Relaxed structures from a DFT study of a Si dangling bond (backed by three N) near the interface of Si3N4 on the polar faces of Al0.25Ga0.75N

They can include metastable forms and reference structures, such as a clean host or a free molecule. Learned potentials proposed many of the starting structures, and made any amorphous part.

A reaction's end (Al20Ga55H22N146Si50, net moment 1 μB), relaxed in r2SCAN:
293
Lattice="11.4786 0 0 -0.4415 11.4701 0 -0.3003 -0.2072 23.7841" pbc="T T T"
H 7.279 10.314 0.018
N 10.196 1.203 0.472
N 0.047 6.633 0.546
N 9.173 4.411 0.681
N 6.989 1.984 0.78
N 3.831 2.717 0.833
N 0.749 3.524 0.837
N 6.089 5.029 0.767
N 2.127 8.9 0.837
N 10.563 9.682 0.818
N 4.304 11.082 0.774
N 1.635 0.419 0.941
N 3.102 5.807 0.942
N 8.303 7.372 0.921
N 5.244 8.044 0.906
N 7.468 10.425 1.003
Ga 8.741 2.5 1.239
Ga 10.141 7.859 1.33
Al 9.25 10.97 1.309
Ga 6.536 0.28 1.419
Ga 3.359 0.896 1.434
Al 0.404 1.68 1.35
Ga 5.687 3.191 1.396
Ga 10.951 4.874 1.399
Ga 7.834 5.573 1.446
Al 4.764 6.271 1.447
Ga 1.794 7.052 1.375
Al 0.84 10.19 1.407
Ga 2.578 4.1 1.454
Ga 6.986 8.635 1.541
Ga 3.902 9.333 1.491
N 8.79 2.516 3.249
N 9.228 10.939 3.228
N 0.358 1.756 3.267
N 10.964 4.847 3.311
N 10.103 7.843 3.29
N 0.861 10.077 3.319
N 6.527 0.208 3.367
N 3.491 0.956 3.38
N 5.662 3.322 3.354
N 2.576 4.058 3.401
N 7.825 5.548 3.368
N 4.825 6.33 3.369
N 1.737 7.114 3.37
N 6.948 8.615 3.448
N 3.897 9.322 3.417
Ga 1.684 0.446 3.915
Ga 10.097 1.243 3.938
Ga 6.997 2.015 3.928
Ga 9.202 4.287 3.949
Al 3.042 5.83 3.922
Ga 10.547 9.651 3.926
Ga 3.902 2.755 3.985
Ga 0.805 3.519 3.963
Al 6.087 5.058 3.972
Ga -0.032 6.61 3.989
Ga 8.332 7.344 3.974
Al 5.216 8.08 4.011
Al 2.137 8.858 3.993
Ga 7.455 10.436 3.965
Ga 4.344 11.145 4.03
N 2.999 5.844 5.848
N 1.693 0.46 5.888
N 10.097 1.228 5.891
N 6.988 1.958 5.899
N 3.895 2.751 5.927
N 0.775 3.544 5.918
N 9.252 4.3 5.899
N 6.106 5.043 5.857
N -0.03 6.559 5.94
N 8.336 7.36 5.91
N 5.191 8.13 5.891
N 2.164 8.853 5.895
N 10.536 9.652 5.878
N 7.422 10.456 5.918
N 4.369 11.13 5.982
Al 6.548 0.213 6.529
Ga 8.761 2.499 6.511
Ga 5.67 3.259 6.531
Ga 2.57 4.051 6.52
Al 10.983 4.802 6.519
Ga 7.874 5.558 6.495
Ga 4.774 6.32 6.516
Al 1.722 7.096 6.489
Ga 10.114 7.874 6.529
Ga 6.977 8.644 6.502
Al 3.893 9.366 6.522
Ga 0.832 10.145 6.547
Ga 9.211 10.916 6.54
Ga 3.453 0.964 6.56
Ga 0.385 1.737 6.555
N 6.537 0.215 8.433
N 10.992 4.79 8.415
N 7.827 5.553 8.431
N 1.728 7.096 8.378
N 6.946 8.625 8.446
N 3.923 9.329 8.411
N 3.423 1.001 8.523
N 0.418 1.698 8.526
N 8.758 2.502 8.453
N 5.632 3.284 8.489
N 2.612 4.006 8.481
N 4.828 6.315 8.475
N 10.107 7.911 8.47
N 0.847 10.19 8.52
N 9.212 10.914 8.492
Ga 9.2 4.311 9.027
Al 6.108 5.032 9.049
Ga -0.037 6.604 9.023
Ga 8.316 7.359 9.013
Al 5.223 8.091 9.028
Ga 10.088 1.234 9.107
Ga 6.981 1.997 9.091
Al 3.899 2.756 9.1
Ga 0.842 3.515 9.127
Ga 3.021 5.814 9.087
Ga 2.155 8.857 9.112
Ga 7.428 10.408 9.083
Ga 4.31 11.134 9.064
Al 1.719 0.452 9.167
Ga 10.56 9.692 9.188
N 6.129 5.001 10.943
N -0.015 6.644 10.944
N 8.344 7.38 10.922
N 5.211 8.087 10.914
N 3.903 2.763 10.999
N 9.196 4.312 10.951
N 2.965 5.841 11.034
N 7.43 10.41 11.045
N 4.263 11.049 11.005
N 1.688 0.452 11.092
N 10.068 1.293 11.052
N 7.039 1.98 11.063
N 0.817 3.491 11.125
N 2.181 8.806 11.08
N 10.559 9.754 11.208
Ga 10.972 4.867 11.518
Ga 6.465 0.167 11.59
Al 8.786 2.578 11.576
Ga 5.669 3.229 11.63
Ga 7.861 5.62 11.582
Ga 4.783 6.273 11.552
Ga 10.099 7.899 11.6
Ga 6.983 8.595 11.562
Al 3.929 9.268 11.607
Ga 3.476 0.968 11.71
Al 0.352 1.704 11.65
Al 1.671 7.07 11.675
Ga 2.601 4.055 11.774
Ga 9.13 11.023 11.755
Ga 0.944 10.116 11.868
H 0.228 1.5 13.227
H 3.719 1.124 13.288
N 6.091 0.011 13.422
N 8.944 2.942 13.383
N 10.806 5.202 13.442
N 6.978 8.278 13.449
N 8.081 5.767 13.498
N 5.005 6.111 13.45
N 1.395 7.151 13.548
N 9.992 7.817 13.494
N 2.942 4.275 13.646
N 4.059 8.694 13.558
N 5.569 3.146 13.728
N 9.018 -0.006 13.804
N 1.571 9.83 13.816
H 6.54 3.401 13.944
H -0.007 4.533 13.863
Si 9.165 4.565 13.919
Si 8.396 7.414 14.006
Si 5.488 7.617 14.044
H 4.261 9.629 13.953
Si -0.213 6.843 14.116
Si 4.538 4.66 14.201
H 0.455 2.632 14.288
Si 2.383 8.343 14.316
Si 5.6 1.345 14.448
H 9.316 10.967 14.355
Si 6.952 11.184 14.486
Si 8.839 1.719 14.563
N 0.56 3.374 14.993
N 7.258 1.389 15.145
Si 2.172 3.898 15.114
Si 0.889 10.596 15.111
N 1.517 0.797 15.377
N 10.663 10.64 15.537
N 9.255 4.333 15.584
N 3.359 2.729 15.701
N 8.462 7.863 15.712
N 4.653 0.461 15.77
N 10.093 1.832 15.768
N 5.69 7.644 15.759
N 6.58 10.175 15.788
N 4.649 4.84 15.93
N -0.394 6.798 15.871
Si 10.638 3.446 16.022
N 2.804 8.043 16.005
Si -0.107 0.801 16.136
Si 3.014 1.17 16.143
H 9.133 5.139 16.18
N 1.925 5.253 16.24
Si 7.032 8.588 16.298
H 7.289 4.619 16.55
H 6.825 5.197 16.643
Si 4.368 7.923 16.748
Si 4.513 3.347 16.834
Si 9.797 7.593 16.753
N 1.279 10.018 16.754
Si 5.262 10.863 16.779
H 6.405 2.071 16.921
Si 0.483 5.753 17.007
Si 3.411 5.398 17.052
Si -0.371 10.198 17.159
N 4.242 9.571 17.386
N 11.07 4.206 17.47
Si 2.505 9.161 17.454
N 5.679 2.372 17.577
N 2.587 1.35 17.791
N 10.292 8.919 17.802
N -0.152 0.318 17.864
N 9.378 6.441 17.944
N 4.041 6.698 17.95
N 6.848 0.125 18.032
N 7.086 8.772 18.011
N 3.471 4.006 18.051
H 2.03 0.613 18.198
N 0.592 6.746 18.446
H 8.731 2.138 18.501
Si 7.897 6.032 18.679
Si 7.367 10.365 18.741
Si 2.657 2.732 18.794
Si 10.044 3.893 18.9
Si 5.908 1.283 19.007
N 9.626 2.212 18.979
N 8.335 4.449 19.192
Si 10.551 6.514 19.229
N 2.1 8.848 19.192
Si 10.352 0.692 19.278
N 8.973 10.677 19.367
Si 10.106 9.302 19.505
Si 6.502 8.114 19.571
Si 4.266 6.282 19.671
N 4.975 -0.057 19.81
N 1.284 3.028 19.823
Si 1.595 7.269 19.797
N 10.911 4.978 19.934
N 3.799 2.308 19.983
N 5.415 4.91 20.017
N 2.554 5.86 20.127
N 4.888 7.925 20.119
N 6.391 2.486 20.227
N 7.502 6.879 20.167
N 9.901 7.777 20.18
N 6.637 9.75 20.177
Si 7.099 4.055 20.294
N 2.137 0.321 20.367
Si 1.715 10.065 20.437
Si 1.112 4.655 20.466
N -0.031 9.893 20.459
Si 4.885 3.376 20.61
Si 3.769 0.745 20.651
Si 4.784 9.737 20.656
Si 1.12 1.599 20.91
N 10.98 0.942 20.997
H -0.39 10.709 20.972
N 0.706 7.373 21.424
Si 8.711 7.397 21.355
H 0.165 8.238 21.384
N 3.138 9.88 21.53
Si 7.262 10.109 21.773
N 8.357 0.302 22.008
N 7.346 4.326 22.035
N 0.771 4.831 22.182
N 9.552 6.04 22.232
N 8.234 8.784 22.194
N 4.069 0.945 22.331
H 7.551 0.85 22.332
N 4.505 3.652 22.269
N 5.531 10.152 22.262
Si 9.8 1.265 22.372
N 1.663 2.299 22.396
N 10.105 3.043 22.38
H 5.468 6.144 22.395
Si -0.157 6.246 22.51
Si 8.956 4.413 22.69
Si 5.762 4.755 22.798
Si 4.048 10.831 22.809
Si 3.42 2.416 22.897
Si 0.367 3.353 22.898
H 1.901 8.671 23.599
H 10.202 9.451 23.578
H 7.943 7.318 23.694
H 4.973 7.896 23.67

A reaction's end (Al20Ga55H22N146Si50, net moment 1 μB), relaxed in r2SCAN:
293
Lattice="11.4786 0 0 -0.4415 11.4701 0 -0.3003 -0.2072 23.7841" pbc="T T T"
H 7.257 10.33 0.018
N 10.197 1.193 0.475
N 0.046 6.624 0.538
N 9.177 4.4 0.68
N 6.99 1.976 0.774
N 3.833 2.709 0.834
N 0.751 3.514 0.838
N 6.093 5.022 0.765
N 2.125 8.895 0.833
N 10.562 9.677 0.813
N 4.305 11.073 0.779
N 1.635 0.413 0.935
N 3.103 5.802 0.932
N 8.305 7.367 0.913
N 5.244 8.038 0.901
N 7.467 10.421 1.001
Ga 8.739 2.493 1.244
Ga 10.141 7.854 1.328
Al 9.249 10.963 1.31
Ga 6.536 0.277 1.427
Ga 3.357 0.889 1.438
Al 0.405 1.672 1.356
Ga 5.69 3.184 1.398
Ga 10.954 4.866 1.399
Ga 7.838 5.569 1.443
Al 4.764 6.266 1.444
Ga 1.795 7.046 1.371
Al 0.839 10.185 1.407
Ga 2.581 4.096 1.453
Ga 6.987 8.629 1.536
Ga 3.901 9.325 1.493
N 8.788 2.516 3.247
N 9.226 10.938 3.225
N 0.356 1.755 3.267
N 10.964 4.847 3.307
N 10.102 7.844 3.284
N 0.859 10.077 3.316
N 6.525 0.21 3.368
N 3.488 0.956 3.379
N 5.661 3.324 3.351
N 2.574 4.059 3.397
N 7.824 5.549 3.363
N 4.822 6.331 3.364
N 1.734 7.114 3.363
N 6.946 8.616 3.442
N 3.894 9.322 3.414
Ga 1.681 0.446 3.919
Ga 10.094 1.243 3.939
Ga 6.996 2.017 3.932
Ga 9.201 4.288 3.949
Al 3.039 5.832 3.922
Ga 10.545 9.651 3.926
Ga 3.901 2.757 3.984
Ga 0.803 3.519 3.963
Al 6.085 5.06 3.97
Ga -0.034 6.611 3.988
Ga 8.331 7.347 3.971
Al 5.215 8.082 4.008
Al 2.135 8.858 3.991
Ga 7.454 10.436 3.966
Ga 4.341 11.146 4.03
N 2.993 5.853 5.842
N 1.688 0.467 5.886
N 10.091 1.234 5.888
N 6.984 1.966 5.896
N 3.892 2.759 5.922
N 0.77 3.552 5.914
N 9.25 4.306 5.895
N 6.103 5.053 5.853
N -0.035 6.566 5.937
N 8.333 7.37 5.904
N 5.188 8.142 5.884
N 2.16 8.859 5.89
N 10.532 9.658 5.875
N 7.419 10.464 5.914
N 4.365 11.138 5.976
Al 6.543 0.222 6.527
Ga 8.756 2.507 6.514
Ga 5.666 3.268 6.531
Ga 2.565 4.06 6.517
Al 10.978 4.81 6.521
Ga 7.873 5.568 6.489
Ga 4.768 6.334 6.509
Al 1.716 7.105 6.49
Ga 10.109 7.882 6.531
Ga 6.974 8.652 6.502
Al 3.889 9.377 6.52
Ga 0.827 10.151 6.546
Ga 9.207 10.924 6.541
Ga 3.449 0.973 6.557
Ga 0.379 1.746 6.553
N 6.532 0.23 8.425
N 10.983 4.803 8.416
N 7.829 5.571 8.419
N 1.718 7.111 8.378
N 6.941 8.64 8.444
N 3.915 9.348 8.407
N 3.414 1.015 8.513
N 0.408 1.713 8.519
N 8.749 2.514 8.453
N 5.628 3.303 8.484
N 2.603 4.021 8.473
N 4.816 6.343 8.461
N 10.101 7.922 8.471
N 0.84 10.2 8.514
N 9.207 10.926 8.49
Ga 9.189 4.322 9.03
Al 6.102 5.064 9.025
Ga -0.045 6.615 9.027
Ga 8.309 7.375 9.017
Al 5.216 8.116 9.026
Ga 10.079 1.247 9.11
Ga 6.971 2.008 9.1
Al 3.893 2.771 9.094
Ga 0.835 3.527 9.124
Ga 3.015 5.829 9.08
Ga 2.151 8.873 9.113
Ga 7.42 10.426 9.085
Ga 4.306 11.155 9.064
Al 1.709 0.465 9.156
Ga 10.554 9.705 9.189
N 6.121 5.073 10.896
N 8.339 7.402 10.929
N 5.204 8.134 10.915
N 3.893 2.785 10.982
N 9.179 4.323 10.957
N 2.958 5.858 11.026
N -0.022 6.654 10.951
N 7.424 10.434 11.039
N 4.255 11.083 10.996
N 1.663 0.463 11.067
N 10.057 1.308 11.054
N 7.023 1.995 11.066
N 0.806 3.506 11.124
N 2.178 8.824 11.085
N 10.552 9.763 11.207
Ga 10.956 4.877 11.519
Ga 4.777 6.322 11.531
Ga 6.45 0.182 11.623
Al 0.342 1.714 11.643
Al 8.768 2.584 11.586
Ga 5.667 3.294 11.605
Ga 7.843 5.639 11.574
Ga 10.094 7.914 11.605
Ga 6.981 8.626 11.566
Al 3.925 9.315 11.613
Ga 3.451 0.992 11.706
Al 1.668 7.085 11.674
Ga 2.598 4.064 11.751
Ga 9.123 11.034 11.757
Ga 0.935 10.137 11.86
H 0.235 1.513 13.224
H 3.639 1.08 13.278
N 8.939 2.93 13.399
N 10.783 5.202 13.45
N 4.902 6.242 13.45
N 5.653 11.299 13.443
N 5.644 3.487 13.522
N 8.06 5.771 13.5
N 9.988 7.819 13.503
N 6.984 8.308 13.464
N 2.931 4.288 13.648
N 1.394 7.155 13.551
N 4.044 8.771 13.581
N 9.033 -0.038 13.797
H 6.6 3.705 13.794
N 1.553 9.832 13.823
H -0.026 4.533 13.859
Si 9.136 4.558 13.93
H 4.229 9.724 13.939
Si 8.39 7.413 14.007
Si 5.464 7.706 14.038
Si 4.554 4.706 14.057
Si -0.215 6.84 14.111
H 0.423 2.642 14.272
Si 2.379 8.356 14.317
H 9.346 10.953 14.338
Si 5.527 1.168 14.48
Si 6.97 11.102 14.496
Si 8.808 1.684 14.562
N 0.54 3.374 14.99
N 7.247 1.298 15.136
Si 2.164 3.865 15.096
Si 0.9 10.609 15.121
N 1.522 0.812 15.397
N 9.195 4.323 15.604
N 10.676 10.638 15.55
N 3.385 2.744 15.716
N 8.463 7.824 15.727
N 10.078 1.82 15.773
N 5.685 7.593 15.77
N 6.577 10.119 15.828
N 4.607 0.32 15.872
N 4.763 4.827 15.927
N -0.379 6.776 15.87
Si 10.601 3.439 16.014
N 2.802 8.032 16.018
Si -0.112 0.8 16.148
H 5.541 5.47 16.102
Si 3.033 1.157 16.158
H 9.076 5.129 16.202
N 1.949 5.215 16.252
Si 7.036 8.544 16.323
Si 4.567 3.273 16.841
Si 9.813 7.571 16.754
Si 4.358 7.893 16.762
N 1.298 10.024 16.768
Si 5.253 10.786 16.832
H 6.43 1.982 16.884
Si 0.486 5.727 17.002
Si 3.379 5.35 17.122
Si -0.356 10.188 17.164
N 11.069 4.184 17.461
Si 2.508 9.143 17.467
N 4.261 9.488 17.467
N 5.742 2.325 17.567
H 6.826 6.027 17.713
N 2.587 1.343 17.8
N 10.315 8.897 17.802
N -0.147 0.301 17.878
N 9.407 6.416 17.948
N 4.083 6.636 17.951
N 7.098 8.716 18.035
N 6.865 0.073 18.052
N 3.529 3.952 18.052
H 2.027 0.601 18.192
N 0.615 6.714 18.443
H 8.77 2.108 18.463
Si 7.947 5.972 18.667
Si 2.669 2.701 18.81
Si 7.385 10.317 18.752
Si 10.066 3.857 18.906
Si 5.945 1.239 19.017
N 9.638 2.179 18.989
N 8.359 4.403 19.195
Si 10.576 6.488 19.231
N 2.1 8.819 19.202
Si 10.361 0.661 19.29
N 8.985 10.64 19.379
Si 10.121 9.272 19.507
Si 6.505 8.09 19.597
Si 4.286 6.247 19.698
N 4.984 -0.079 19.817
N 1.292 3.007 19.824
Si 1.607 7.241 19.802
N 10.93 4.95 19.933
N 3.803 2.289 20.001
N 5.432 4.875 20.019
N 2.57 5.827 20.12
N 7.506 6.828 20.12
N 4.895 7.886 20.141
N 6.404 2.453 20.229
N 9.909 7.745 20.177
N 6.64 9.721 20.189
Si 7.119 4.02 20.299
N 2.144 0.297 20.37
Si 1.72 10.041 20.445
Si 1.12 4.628 20.476
N -0.023 9.865 20.472
Si 4.902 3.344 20.621
Si 3.776 0.723 20.658
Si 4.786 9.718 20.667
Si 1.127 1.573 20.916
N 10.987 0.915 21.007
H -0.385 10.678 20.985
Si 8.707 7.35 21.334
N 0.715 7.343 21.417
H 0.18 8.211 21.376
N 3.144 9.861 21.535
Si 7.267 10.072 21.784
N 8.369 0.263 22.02
N 7.354 4.3 22.035
N 0.778 4.811 22.186
N 9.555 6.009 22.219
N 8.216 8.725 22.181
N 4.075 0.927 22.335
N 4.517 3.631 22.273
N 5.534 10.13 22.27
H 7.566 0.803 22.366
Si 9.807 1.24 22.383
N 1.67 2.281 22.396
N 10.11 3.02 22.378
H 5.482 6.125 22.385
Si -0.156 6.224 22.509
Si 8.963 4.387 22.692
Si 5.772 4.737 22.8
Si 4.054 10.815 22.819
Si 3.426 2.4 22.9
Si 0.371 3.333 22.901
H 1.902 8.668 23.596
H 10.209 9.446 23.573
H 7.948 7.322 23.687
H 4.972 7.892 23.665

A reaction's end (Al20Ga55H22N146Si50, net moment 1 μB), relaxed in r2SCAN:
293
Lattice="11.4786 0 0 -0.4415 11.4701 0 -0.3003 -0.2072 23.7841" pbc="T T T"
H 7.267 10.323 0.015
N 10.192 1.204 0.471
N 0.038 6.634 0.537
N 9.17 4.411 0.677
N 6.986 1.984 0.778
N 3.827 2.718 0.832
N 0.745 3.525 0.835
N 6.086 5.03 0.764
N 2.121 8.901 0.833
N 10.558 9.684 0.813
N 4.299 11.083 0.774
N 1.631 0.42 0.939
N 3.097 5.809 0.939
N 8.299 7.374 0.914
N 5.239 8.045 0.903
N 7.463 10.426 1
Ga 8.737 2.501 1.238
Al 0.4 1.682 1.35
Ga 10.136 7.861 1.325
Al 9.245 10.972 1.307
Ga 6.532 0.281 1.419
Ga 3.355 0.897 1.433
Ga 5.684 3.192 1.393
Ga 10.947 4.875 1.395
Ga 7.831 5.575 1.44
Al 4.759 6.272 1.444
Ga 1.787 7.052 1.368
Al 0.835 10.191 1.405
Ga 2.574 4.101 1.452
Ga 6.982 8.636 1.536
Ga 3.897 9.333 1.489
N 8.786 2.518 3.247
N 9.224 10.941 3.225
N 0.354 1.758 3.266
N 10.961 4.849 3.307
N 10.099 7.845 3.285
N 0.857 10.079 3.316
N 6.523 0.209 3.366
N 3.487 0.958 3.379
N 5.658 3.324 3.351
N 2.572 4.059 3.399
N 7.821 5.55 3.363
N 4.821 6.332 3.366
N 1.732 7.115 3.365
N 6.944 8.616 3.444
N 3.893 9.323 3.414
Ga 1.68 0.448 3.914
Ga 10.093 1.245 3.936
Ga 6.994 2.017 3.926
Ga 9.198 4.289 3.946
Al 3.038 5.832 3.919
Ga 10.543 9.652 3.923
Ga 3.899 2.757 3.982
Ga 0.801 3.521 3.961
Al 6.083 5.06 3.969
Ga -0.036 6.612 3.986
Ga 8.328 7.346 3.97
Al 5.212 8.081 4.008
Al 2.133 8.859 3.99
Ga 7.452 10.437 3.963
Ga 4.34 11.147 4.028
N 2.995 5.847 5.845
N 1.69 0.463 5.887
N 10.094 1.23 5.889
N 6.984 1.96 5.897
N 3.892 2.753 5.925
N 0.771 3.547 5.916
N 9.249 4.303 5.896
N 6.103 5.046 5.854
N -0.034 6.561 5.937
N 8.332 7.363 5.907
N 5.188 8.132 5.888
N 2.161 8.855 5.892
N 10.533 9.655 5.875
N 7.419 10.458 5.915
N 4.366 11.132 5.98
Al 6.544 0.216 6.527
Ga 8.758 2.502 6.509
Ga 5.666 3.262 6.529
Ga 2.566 4.054 6.518
Al 10.979 4.805 6.518
Ga 7.87 5.56 6.493
Ga 4.771 6.322 6.513
Al 1.718 7.098 6.487
Ga 10.11 7.877 6.527
Ga 6.974 8.646 6.499
Al 3.89 9.368 6.519
Ga 0.828 10.148 6.545
Ga 9.208 10.919 6.538
Ga 3.45 0.967 6.558
Ga 0.381 1.74 6.553
N 6.534 0.218 8.431
N 10.989 4.793 8.414
N 7.824 5.556 8.429
N 1.724 7.099 8.376
N 6.943 8.628 8.443
N 3.919 9.332 8.409
N 3.419 1.004 8.521
N 0.415 1.702 8.525
N 8.755 2.505 8.451
N 5.629 3.286 8.488
N 2.609 4.009 8.479
N 4.825 6.318 8.472
N 10.104 7.914 8.468
N 0.844 10.194 8.518
N 9.209 10.917 8.49
Ga 9.197 4.314 9.026
Al 6.105 5.035 9.047
Ga -0.041 6.606 9.022
Ga 8.312 7.362 9.011
Al 5.22 8.093 9.025
Ga 10.085 1.238 9.107
Ga 6.978 2.001 9.089
Al 3.896 2.759 9.099
Ga 0.84 3.519 9.128
Ga 3.018 5.817 9.086
Ga 2.151 8.86 9.109
Ga 7.425 10.411 9.08
Ga 4.307 11.137 9.062
Al 1.715 0.456 9.165
Ga 10.557 9.695 9.186
N 6.126 5.004 10.94
N -0.018 6.647 10.944
N 8.341 7.384 10.919
N 5.208 8.09 10.912
N 3.901 2.767 10.998
N 9.193 4.315 10.95
N 2.963 5.844 11.033
N 7.428 10.414 11.042
N 4.26 11.052 11.002
N 1.684 0.456 11.09
N 10.065 1.299 11.052
N 7.037 1.984 11.061
N 0.816 3.497 11.127
N 2.178 8.809 11.077
N 10.556 9.757 11.205
Ga 10.968 4.87 11.519
Ga 6.462 0.17 11.587
Al 8.783 2.582 11.579
Ga 5.667 3.232 11.63
Ga 7.858 5.624 11.579
Ga 4.781 6.276 11.552
Ga 10.096 7.903 11.599
Ga 6.981 8.599 11.56
Al 3.926 9.271 11.604
Ga 3.473 0.971 11.708
Al 0.35 1.709 11.65
Al 1.668 7.074 11.673
Ga 2.602 4.059 11.777
Ga 9.128 11.027 11.752
Ga 0.941 10.12 11.866
H 0.226 1.508 13.228
H 3.713 1.125 13.286
N 6.089 0.009 13.418
N 8.939 2.95 13.388
N 10.798 5.206 13.444
N 5.005 6.114 13.449
N 6.976 8.286 13.447
N 8.076 5.775 13.493
N 1.392 7.156 13.545
N 9.99 7.822 13.492
N 4.055 8.698 13.554
N 5.568 3.146 13.723
N 2.947 4.281 13.651
N 9.019 -0.003 13.799
N 1.57 9.835 13.813
H -0.013 4.538 13.865
Si 9.154 4.573 13.923
H 4.258 9.632 13.948
H 6.538 3.4 13.951
Si 8.392 7.42 14.004
Si 5.485 7.623 14.041
Si -0.215 6.847 14.113
Si 4.548 4.662 14.206
H 0.449 2.645 14.289
Si 2.38 8.348 14.313
Si 5.601 1.345 14.446
H 9.318 10.971 14.35
Si 6.952 11.182 14.48
Si 8.836 1.721 14.562
N 0.555 3.385 14.996
N 7.258 1.383 15.14
Si 2.173 3.903 15.116
Si 0.89 10.606 15.108
N 1.519 0.808 15.377
N 10.664 10.65 15.532
N 9.238 4.348 15.593
N 3.367 2.741 15.705
N 8.459 7.861 15.711
N 4.652 0.465 15.766
N 10.09 1.841 15.768
N 5.683 7.657 15.753
N 6.583 10.179 15.787
N 4.679 4.85 15.938
N -0.389 6.799 15.867
Si 10.629 3.457 16.023
N 2.801 8.049 16.004
Si -0.107 0.81 16.136
Si 3.018 1.181 16.142
H 7.085 4.083 16.139
H 9.095 5.146 16.197
N 1.936 5.257 16.242
Si 7.029 8.591 16.295
Si 9.799 7.591 16.748
Si 4.364 7.93 16.746
N 1.278 10.024 16.75
Si 4.533 3.355 16.836
Si 5.262 10.867 16.776
H 6.407 2.068 16.935
Si 0.49 5.756 17.004
Si 3.424 5.401 17.053
Si -0.373 10.201 17.152
N 4.239 9.578 17.385
N 11.074 4.208 17.469
Si 2.503 9.167 17.452
N 5.673 2.357 17.587
H 6.799 6.057 17.695
N 2.587 1.355 17.79
N 10.292 8.92 17.794
N -0.152 0.318 17.861
N 9.392 6.436 17.938
N 6.846 0.123 18.032
N 4.042 6.706 17.952
N 7.078 8.769 18.008
N 3.482 4.011 18.052
H 2.022 0.621 18.19
N 0.599 6.749 18.442
H 8.742 2.139 18.494
Si 7.92 5.994 18.646
Si 7.365 10.362 18.735
Si 2.663 2.736 18.791
Si 10.055 3.887 18.905
Si 5.907 1.276 19.013
N 9.634 2.207 18.978
N 8.347 4.43 19.193
Si 10.56 6.513 19.224
N 2.1 8.851 19.19
Si 10.353 0.686 19.276
N 8.971 10.673 19.362
Si 10.103 9.298 19.498
Si 6.495 8.126 19.572
Si 4.266 6.28 19.674
N 4.97 -0.061 19.813
N 1.287 3.029 19.821
Si 1.598 7.27 19.794
N 10.921 4.979 19.931
N 3.8 2.308 19.983
N 5.418 4.906 20.016
N 2.557 5.862 20.129
N 7.493 6.863 20.102
N 4.887 7.925 20.125
N 6.391 2.479 20.231
N 9.894 7.772 20.171
N 6.632 9.755 20.174
Si 7.104 4.047 20.292
N 2.134 0.321 20.365
Si 1.711 10.066 20.436
Si 1.117 4.656 20.467
N -0.035 9.891 20.454
Si 4.886 3.374 20.61
Si 3.765 0.746 20.651
Si 4.774 9.738 20.658
Si 1.119 1.599 20.907
N 10.979 0.938 20.997
H -0.395 10.705 20.969
Si 8.689 7.376 21.322
N 0.699 7.372 21.416
H 0.158 8.236 21.375
N 3.13 9.878 21.532
Si 7.255 10.096 21.771
N 8.36 0.286 22.013
N 7.342 4.325 22.032
N 0.768 4.832 22.182
N 9.541 6.033 22.216
N 8.202 8.75 22.176
H 7.556 0.83 22.35
N 4.065 0.945 22.33
N 4.502 3.652 22.267
N 5.524 10.149 22.262
Si 9.8 1.26 22.371
N 1.66 2.299 22.394
N 10.101 3.039 22.376
H 5.467 6.145 22.392
Si -0.168 6.245 22.5
Si 8.952 4.408 22.686
Si 5.759 4.755 22.794
Si 4.043 10.83 22.809
Si 3.416 2.417 22.895
Si 0.364 3.353 22.895
H 1.897 8.674 23.596
H 10.205 9.453 23.573
H 7.942 7.326 23.687
H 4.968 7.898 23.667
